Relaxed structures: Pnma NiSi(001) on Ima2 Ca2Ga2O5(110)

5 cells of NiSi(001) on 2 of Ca2Ga2O5(110), with [120] along [1-1-1]; the film is strained by −0.1% and −1.8% in the plane and +1.3% along its normal. The learned potential PET-MAD placed the film on the substrate, for up to three pairs of terminations. DFT then relaxed up to 6 Å on each side of the interface, with the rest of the substrate held and the rest of the film rigid, and the same atoms of each slab alone.

The interface (32 Ca, 32 Ga, 50 Ni, 80 O and 50 Si atoms), relaxed in r2SCAN+rVV10:
244
Lattice="-2.6728 7.8013 0 -10.6912 0 0 0 0 50.4" pbc="T T F"
O -1.563 0.519 7.408
Ga -10.686 0.812 8.096
O -5.385 2.517 8.115
O -9.862 2.453 8.212
Ca -3.352 1.473 8.266
Ca -7.494 1.757 8.39
O -12.499 7.59 9.34
O -9.477 7.743 9.342
Ga -10.823 3.482 9.446
O -10.671 5.276 9.365
O -4.842 5.369 9.423
Ga -5.49 3.668 9.498
O -2.012 3.152 9.639
Ca -8.175 5.833 9.644
O -6.678 7.617 9.557
O -7.383 3.564 9.867
Ca -2.578 5.459 9.871
Ga -10.746 6.941 10.386
Ga -5.382 6.817 10.574
O -4.661 2.842 11.036
O -10.115 2.913 11.091
Ca -5.521 0.66 11.188
Ga -2.79 2.662 11.322
Ca -10.623 0.673 11.351
Ga -8.231 2.843 11.38
O -2.256 0.942 11.565
O -7.923 1.056 11.609
O -11.938 6.294 11.724
O -9.277 6.293 11.722
O -3.881 6.322 11.705
O -6.547 6.113 11.831
O -2.454 3.914 12.637
Ca -5.274 4.396 12.687
Ca -10.643 4.487 12.673
O -7.852 3.92 12.784
Ga -7.948 5.932 13.084
Ga -2.594 5.975 13.098
O -10.442 0.222 13.464
O -5.097 0.222 13.464
Ca -10.676 7.476 13.517
Ca -5.33 7.476 13.517
O -11.962 5.658 14.5
O -9.289 5.677 14.451
O -6.616 5.658 14.5
O -3.943 5.677 14.451
O -10.442 3.195 14.6
O -5.097 3.195 14.6
Ga -10.859 1.429 14.763
Ga -5.513 1.429 14.763
O -7.389 1.323 15.041
O -2.043 1.323 15.041
Ca -8.003 3.567 15.005
Ca -2.657 3.567 15.005
Ga -10.613 4.971 15.7
Ga -5.267 4.971 15.7
O -10.062 0.819 16.359
O -4.716 0.819 16.359
Ca -8.003 6.376 16.396
Ca -2.657 6.376 16.396
Ga -8.186 0.713 16.637
Ga -2.841 0.713 16.637
O -10.442 6.748 16.8
O -5.097 6.748 16.8
O -11.962 4.285 16.9
O -9.289 4.266 16.95
O -6.616 4.285 16.9
O -3.943 4.266 16.95
O -7.77 1.92 17.937
O -2.424 1.92 17.937
Ca -10.676 2.467 17.883
Ca -5.33 2.467 17.883
Ga -7.94 3.977 18.302
Ga -2.595 3.977 18.302
Ca -10.676 5.488 18.721
Ca -5.33 5.488 18.721
O -7.77 6.034 18.667
O -2.424 6.034 18.667
O -9.289 3.688 19.654
O -6.616 3.67 19.703
O -3.943 3.688 19.654
O -1.271 3.67 19.703
O -10.442 1.206 19.803
O -5.097 1.206 19.803
Ga -8.186 7.242 19.966
Ga -2.841 7.242 19.966
Ca -8.003 1.578 20.208
Ca -2.657 1.578 20.208
O -10.062 7.135 20.244
O -4.716 7.135 20.244
Ga -10.613 2.983 20.903
Ga -5.267 2.983 20.903
Ca -8.003 4.388 21.599
Ca -2.657 4.388 21.599
O -12.734 6.631 21.563
O -7.389 6.631 21.563
Ga -10.859 6.525 21.841
Ga -5.513 6.525 21.841
O -10.442 4.759 22.003
O -5.097 4.759 22.003
O -6.616 2.296 22.103
O -1.271 2.296 22.103
O -9.289 2.277 22.153
O -3.943 2.277 22.153
Ca -10.73 0.466 22.977
Ca -5.319 0.492 23.058
O -5.095 7.724 23.112
O -10.483 7.773 23.093
Ga -7.951 1.976 23.502
Ga -2.57 2.001 23.53
Ca -5.248 3.478 23.912
O -2.421 4.013 23.904
Ca -10.657 3.474 23.966
O -7.873 4.006 23.953
O -3.93 1.635 24.784
O -6.578 1.686 24.814
O -1.152 1.654 24.799
O -13.043 6.886 24.769
O -8.068 6.959 24.928
O -9.221 1.696 25.062
Ga -8.237 5.204 25.273
Ga -2.793 5.18 25.251
Ca -10.567 7.293 25.29
Ca -5.382 7.399 25.368
O -4.676 5.171 25.502
O -10.088 4.928 25.783
Ga -10.611 0.651 25.914
Ga -5.251 1.01 26.078
Ca -7.709 2.469 26.671
O -2.135 4.677 26.948
O -7.318 4.763 26.851
Ga -5.466 4.424 26.99
O -3.967 0.204 27.142
O -1.29 0.277 27.089
O -5.247 2.663 27.053
O -12.043 7.57 27.126
O -6.766 0.343 27.207
Ca -2.69 2.075 27.329
Ga -11.018 4.648 27.365
Ca -7.864 6.644 28.238
O -10.952 3.068 28.345
Ga -8.168 0.136 28.421
Ca -3.029 6.55 28.372
O -4.873 5.091 28.576
O -10.205 5.88 28.574
Si -11.311 3.046 29.977
Si -7.205 1.849 30.081
Si -5.404 4.779 30.121
Si -2.445 0.237 30.197
Si -10.461 6.092 30.262
Ni -8.737 0.309 30.677
Ni -2.685 2.343 30.729
Ni -7.498 3.952 30.702
Ni -1.768 4.91 30.888
Ni -6.623 6.561 30.881
Ni -0.525 1.063 31.226
Ni -5.373 2.697 31.2
Ni -8.969 7.758 31.247
Ni -4.184 6.236 31.401
Ni -10.113 4.316 31.478
Si -9.159 2.329 31.726
Si -3.585 4.044 31.802
Si -4.254 0.841 31.887
Si -8.296 5.619 31.902
Si -12.808 6.917 31.975
Si -7.926 0.265 32.834
Si -1.999 1.793 32.832
Si -6.822 3.362 32.829
Si -11.652 4.867 33.023
Si -5.775 6.524 33.001
Ni -5.894 1.318 33.506
Ni -10.69 2.803 33.497
Ni -3.717 7.592 33.54
Ni -4.847 4.476 33.571
Ni -9.651 6.038 33.569
Ni -8.28 2.117 34.12
Ni -3.474 0.62 34.179
Ni -2.454 3.595 34.186
Ni -7.256 5.184 34.171
Ni -12.027 6.795 34.196
Si -10.323 1.035 34.822
Si -4.494 2.603 34.81
Si -9.292 4.129 34.784
Si -3.37 5.708 34.794
Si -8.176 7.278 34.796
Si -1.915 0.038 35.714
Si -6.726 1.598 35.714
Si -11.537 3.158 35.714
Si -5.657 4.718 35.714
Si -10.468 6.279 35.714
Ni -8.764 0.523 36.334
Ni -2.884 2.083 36.334
Ni -7.695 3.643 36.334
Ni -1.815 5.204 36.334
Ni -6.625 6.764 36.334
Ni -0.478 1.302 37.006
Ni -5.288 2.862 37.006
Ni -10.1 4.422 37.006
Ni -4.219 5.983 37.006
Ni -9.03 7.543 37.006
Si -4.32 0.818 37.626
Si -9.131 2.378 37.626
Si -3.251 3.939 37.626
Si -8.062 5.499 37.626
Si -12.873 7.059 37.626
Si -7.934 0.258 38.525
Si -2.054 1.819 38.525
Si -6.865 3.379 38.525
Si -11.676 4.939 38.525
Si -5.795 6.499 38.525
Ni -5.899 1.336 39.152
Ni -10.71 2.896 39.152
Ni -4.83 4.456 39.152
Ni -9.641 6.016 39.152
Ni -3.761 7.577 39.152
Ni -3.478 0.55 39.799
Ni -8.289 2.11 39.799
Ni -2.409 3.67 39.799
Ni -7.22 5.23 39.799
Ni -12.031 6.791 39.799
Si -10.32 1.034 40.395
Si -4.44 2.594 40.395
Si -9.251 4.154 40.395
Si -3.37 5.715 40.395
Si -8.182 7.275 40.395
Si -1.912 0.037 41.386
Si -6.723 1.597 41.386
Si -11.534 3.158 41.386
Si -5.654 4.718 41.386
Si -10.465 6.278 41.386
Ni -8.728 0.513 41.891
Ni -2.847 2.074 41.891
Ni -7.658 3.634 41.891
Ni -12.469 5.194 41.891
Ni -6.589 6.755 41.891
Ni -11.092 1.281 42.554
Ni -5.212 2.841 42.554
Ni -10.023 4.402 42.554
Ni -4.143 5.962 42.554
Ni -8.954 7.522 42.554
Si -4.329 0.816 43.029
Si -9.14 2.377 43.029
Si -3.26 3.937 43.029
Si -8.071 5.497 43.029
Si -12.882 7.057 43.029

The strained slab of Pnma NiSi(001) alone (50 Ni and 50 Si atoms), relaxed in r2SCAN+rVV10:
100
Lattice="-2.6728 7.8013 0 -10.6912 0 0 0 0 25.92" pbc="T T F"
Si -10.93 6.375 6.443
Si -2.419 0.246 6.485
Si -6.593 1.456 6.798
Si -11.351 3.078 6.792
Si -5.593 4.712 6.806
Ni -8.687 0.665 7.125
Ni -1.837 4.976 7.145
Ni -6.686 6.628 7.115
Ni -2.794 2.344 7.184
Ni -7.628 3.491 7.197
Ni -0.63 1.053 7.694
Ni -10.066 4.665 7.706
Ni -4.194 6.303 7.67
Ni -9.182 7.2 7.655
Ni -5.29 2.844 7.91
Si -4.41 0.798 8.153
Si -9.332 2.463 8.238
Si -3.459 4.131 8.32
Si -12.811 7.009 8.257
Si -8.036 5.37 8.394
Si -7.959 0.216 9.226
Si -5.847 6.526 9.231
Si -2.107 1.774 9.267
Si -11.693 4.926 9.284
Si -6.909 3.317 9.368
Ni -5.958 1.251 9.867
Ni -10.789 2.868 9.886
Ni -4.902 4.497 9.933
Ni -9.674 5.997 9.922
Ni -3.806 7.552 9.905
Ni -3.558 0.545 10.537
Ni -2.487 3.65 10.544
Ni -12.092 6.801 10.534
Ni -8.394 2.043 10.557
Ni -7.284 5.23 10.58
Si -10.425 1.018 11.185
Si -4.534 2.579 11.151
Si -9.329 4.123 11.17
Si -3.435 5.712 11.185
Si -8.26 7.264 11.195
Si -1.98 0.025 12.088
Si -6.792 1.586 12.088
Si -11.603 3.146 12.088
Si -5.722 4.706 12.088
Si -10.533 6.266 12.088
Ni -8.829 0.51 12.708
Ni -2.949 2.071 12.708
Ni -7.76 3.631 12.708
Ni -1.88 5.191 12.708
Ni -6.691 6.752 12.708
Ni -0.543 1.29 13.38
Ni -5.354 2.85 13.38
Ni -10.165 4.41 13.38
Ni -4.285 5.971 13.38
Ni -9.096 7.531 13.38
Si -4.385 0.806 14
Si -9.196 2.366 14
Si -3.316 3.927 14
Si -8.127 5.487 14
Si -12.938 7.047 14
Si -7.999 0.246 14.899
Si -2.119 1.806 14.899
Si -6.93 3.367 14.899
Si -11.741 4.927 14.899
Si -5.861 6.487 14.899
Ni -5.965 1.323 15.526
Ni -10.776 2.884 15.526
Ni -4.896 4.444 15.526
Ni -9.707 6.004 15.526
Ni -3.826 7.564 15.526
Ni -3.543 0.537 16.173
Ni -8.354 2.098 16.173
Ni -2.474 3.658 16.173
Ni -7.285 5.218 16.173
Ni -12.096 6.779 16.173
Si -10.385 1.022 16.769
Si -4.505 2.582 16.769
Si -9.316 4.142 16.769
Si -3.436 5.702 16.769
Si -8.247 7.263 16.769
Si -1.977 0.025 17.76
Si -6.788 1.585 17.76
Si -11.599 3.145 17.76
Si -5.719 4.706 17.76
Si -10.53 6.266 17.76
Ni -8.793 0.501 18.265
Ni -2.913 2.062 18.265
Ni -7.723 3.622 18.265
Ni -1.843 5.182 18.265
Ni -6.654 6.742 18.265
Ni -0.466 1.269 18.929
Ni -5.277 2.829 18.929
Ni -10.088 4.389 18.929
Ni -4.208 5.95 18.929
Ni -9.019 7.51 18.929
Si -4.394 0.804 19.404
Si -9.205 2.365 19.404
Si -3.325 3.925 19.404
Si -8.136 5.485 19.404
Si -12.947 7.045 19.404
